Crystal record: Ti4InSnC2 (P-6m2)

Ti4InSnC2 was derived from Ti4InAlC2 (P-6m2; itself a constructed crystal) by replacing Al by Sn.

The geometry is from r2SCAN (our DFT code, 500 eV cutoff) under symmetry constraints. Values from PBEsol (our DFT code) follow a separate relaxation.

Computing times, on virtual CPUs of a shared AMD EPYC server
Method | k-points | One run
r2SCAN (our DFT code) | 14×14×3 | 48 s on 1 CPU
PBEsol (our DFT code) | 14×14×3 | 31 s on 1 CPU
OFR2 (VASP) | 14×14×3 | not given
SCAN (VASP) | 14×14×3 | not given
HSE06 (our DFT code) | 11×11×3 | 46 s on 6 CPUs
One run is the wall time to compute the 8-atom cell from scratch, at fixed geometry with those k-points, plus any analysis of its bands, orbitals and charges, which differs between methods.

The formation energy's elemental references include diamond-cubic C. The resistivity is only the part that phonons cause in a perfect, ordered crystal, by the Boltzmann equation with harmonic phonons and no thermal expansion. In tests, half of 74 compounds measured 1.1 to 2 times r2SCAN's value, or 1.2 to 2.1 times PBEsol's, in part from their defects. A quarter measured more, carbides often several times as much, and a few about a third less than was computed. The mean over directions is the inverse of the mean conductivity, and is near a polycrystal's value.

data_Ti4InSnC2
_symmetry_space_group_name_H-M 'P-6m2'
_symmetry_Int_Tables_number 187
_cell_length_a 3.148
_cell_length_b 3.148
_cell_length_c 13.926
_cell_angle_alpha 90
_cell_angle_beta 90
_cell_angle_gamma 120
loop_
_atom_site_label
_atom_site_fract_x
_atom_site_fract_y
_atom_site_fract_z
C1 0.3333 0.6667 0.2521
Sn1 0 0 0.5
Ti1 0.6667 0.3333 0.3325
Ti2 0 0 0.1731
In1 0.6667 0.3333 0

At 0 K, r2SCAN finds no imaginary vibration in a supercell of 400 atoms.

Method | Formation energy (eV/atom) | Volume per atom (Å³) | Resistivity from phonons at 300 K (mean over directions), in μΩ cm | Bulk modulus (GPa)
r2SCAN | −0.835 | 14.94 | 17.3 | n/a
PBEsol | −0.800 | 14.60 | 16.5 | 144

It has no band gap in r2SCAN, and the states at the Fermi level are mainly Ti d. It has none in HSE06 either.